Relaxed structures from a DFT study of a free-standing (010) film of 5 cation layers cut from non-polar orthorhombic (Pbcn) ZrO2; indexed on a 5.0 × 5.6 × 5.2 Å cell, bare

They can include metastable forms, forms that only their symmetry keeps from distorting, and reference structures, such as a clean host or a free molecule. Many lattices were held, and may come from another functional. Learned potentials proposed many of the starting structures, and made any amorphous part.

A film (20 O and 10 Zr atoms), relaxed in r2SCAN+rVV10:
30
Lattice="5.0287 0 0 0 5.183 0 0 0 26.4" pbc="T T F"
O 3.661 2.439 6.986
O 1.147 5.031 6.986
Zr 2.38 1.126 7.913
Zr 4.895 3.718 7.913
O 1.191 2.492 8.832
O 3.705 5.082 8.831
O 3.763 2.572 9.621
O 1.248 5.165 9.622
Zr 0.073 1.359 10.579
Zr 2.587 3.95 10.578
O 3.828 0.055 11.557
O 1.314 2.647 11.557
O 1.32 0.056 12.22
O 3.835 2.646 12.219
Zr 2.594 1.339 13.207
Zr 0.08 3.93 13.206
O 3.835 0.028 14.194
O 1.32 2.62 14.194
O 1.315 0.022 14.854
O 3.829 2.613 14.854
Zr 0.059 1.312 15.836
Zr 2.574 3.903 15.836
O 3.805 0.044 16.796
O 1.29 2.636 16.797
O 1.276 0.065 17.56
O 3.791 2.655 17.56
Zr 2.52 1.373 18.484
Zr 0.006 3.964 18.483
O 3.783 0.073 19.414
O 1.269 2.665 19.414

A film (20 O and 10 Zr atoms), relaxed in r2SCAN+rVV10:
30
Lattice="5.0287 0 0 0 5.183 0 0 0 26.4" pbc="T T F"
O 3.767 2.585 7.005
O 1.253 5.176 7.005
Zr 2.509 1.289 7.937
Zr 5.024 3.88 7.936
O 1.253 2.586 8.859
O 3.768 5.178 8.859
O 3.769 2.589 9.617
O 1.255 5.181 9.617
Zr 0.002 1.297 10.577
Zr 2.517 3.889 10.577
O 3.767 0.007 11.56
O 1.253 2.599 11.56
O 1.252 0.008 12.212
O 3.766 2.599 12.212
Zr 2.515 1.298 13.2
Zr 0.001 3.89 13.2
O 3.768 0 14.188
O 1.254 2.592 14.188
O 1.255 0 14.841
O 3.769 2.591 14.841
Zr 0.001 1.3 15.823
Zr 2.515 3.891 15.823
O 1.262 2.59 16.784
O 3.777 5.181 16.784
O 3.777 2.59 17.541
O 1.264 5.181 17.54
Zr 2.519 1.295 18.465
Zr 0.005 3.887 18.464
O 3.777 0 19.395
O 1.262 2.591 19.395

A film (20 O and 10 Zr atoms), relaxed in r2SCAN+rVV10:
30
Lattice="5.0287 0 0 0 5.183 0 0 0 26.7" pbc="T T F"
O 3.689 1.836 6.981
O 1.148 4.589 7.158
Zr 4.925 3.116 7.877
Zr 2.436 0.636 8.076
O 3.693 4.384 8.729
O 1.327 2.185 8.999
O 3.848 1.92 9.611
O 1.476 4.929 9.895
Zr 2.735 3.4 10.503
Zr 0.233 1.029 10.828
O 3.985 4.694 11.407
O 1.29 2.593 11.77
O 3.803 2.249 12.244
O 1.124 0.145 12.605
Zr 4.875 3.791 13.174
Zr 2.361 1.449 13.527
O 3.638 5.094 14.096
O 1.288 2.989 14.457
O 3.803 2.646 14.931
O 1.47 0.545 15.294
Zr 2.745 4.21 15.873
Zr 0.218 1.838 16.198
O 3.99 0.308 16.807
O 1.332 3.316 17.091
O 3.841 3.049 17.701
O 1.179 0.849 17.971
Zr 4.951 4.597 18.625
Zr 2.411 2.116 18.825
O 3.663 0.644 19.542
O 1.176 3.396 19.719

A film (20 O and 10 Zr atoms), relaxed in r2SCAN+rVV10:
30
Lattice="5.0287 0 0 0 5.183 0 0 0 26.4" pbc="T T F"
O 1.278 0.01 6.998
O 3.792 2.602 6.998
Zr 2.536 1.307 7.929
Zr 0.021 3.899 7.929
O 3.79 0.008 8.852
O 1.275 2.598 8.851
O 1.272 0.004 9.612
O 3.787 2.597 9.612
Zr 0.015 1.299 10.572
Zr 2.53 3.89 10.573
O 3.78 0.011 11.556
O 1.266 2.601 11.555
O 1.266 0.011 12.211
O 3.78 2.604 12.211
Zr 2.528 1.302 13.199
Zr 0.013 3.893 13.2
O 3.793 0.015 14.189
O 1.277 2.604 14.188
O 1.276 0.01 14.844
O 3.791 2.604 14.844
Zr 0.008 1.295 15.826
Zr 2.522 3.887 15.828
O 3.781 0.002 16.789
O 1.268 2.59 16.787
O 1.266 0 17.547
O 3.78 2.594 17.547
Zr 2.52 1.3 18.47
Zr 0.005 3.892 18.472
O 3.779 0.005 19.402
O 1.265 2.596 19.401

A film (20 O and 10 Zr atoms), relaxed in r2SCAN+rVV10 with its symmetry held:
30
Lattice="5.0287 0 0 0 5.183 0 0 0 27" pbc="T T F"
Zr 2.514 1.296 7.018
O 1.5 2.967 7.111
O 3.528 4.808 7.111
O 1.345 0.434 8.362
O 3.683 2.157 8.362
Zr 2.514 3.887 8.665
Zr 0 1.296 9.669
O 1.134 2.995 10.031
O 3.895 4.779 10.031
O 1.131 0.396 11.24
O 3.898 2.196 11.24
Zr 0 3.887 11.681
Zr 2.514 1.296 12.451
O 1.38 2.98 12.91
O 3.648 4.794 12.91
O 1.38 0.389 14.09
O 3.648 2.203 14.09
Zr 2.514 3.887 14.549
Zr 0 1.296 15.319
O 1.131 2.987 15.76
O 3.898 4.787 15.76
O 1.134 0.404 16.969
O 3.895 2.188 16.969
Zr 0 3.887 17.331
Zr 2.514 1.296 18.335
O 1.345 3.026 18.638
O 3.683 4.749 18.638
O 1.5 0.375 19.889
O 3.528 2.216 19.889
Zr 2.514 3.887 19.982
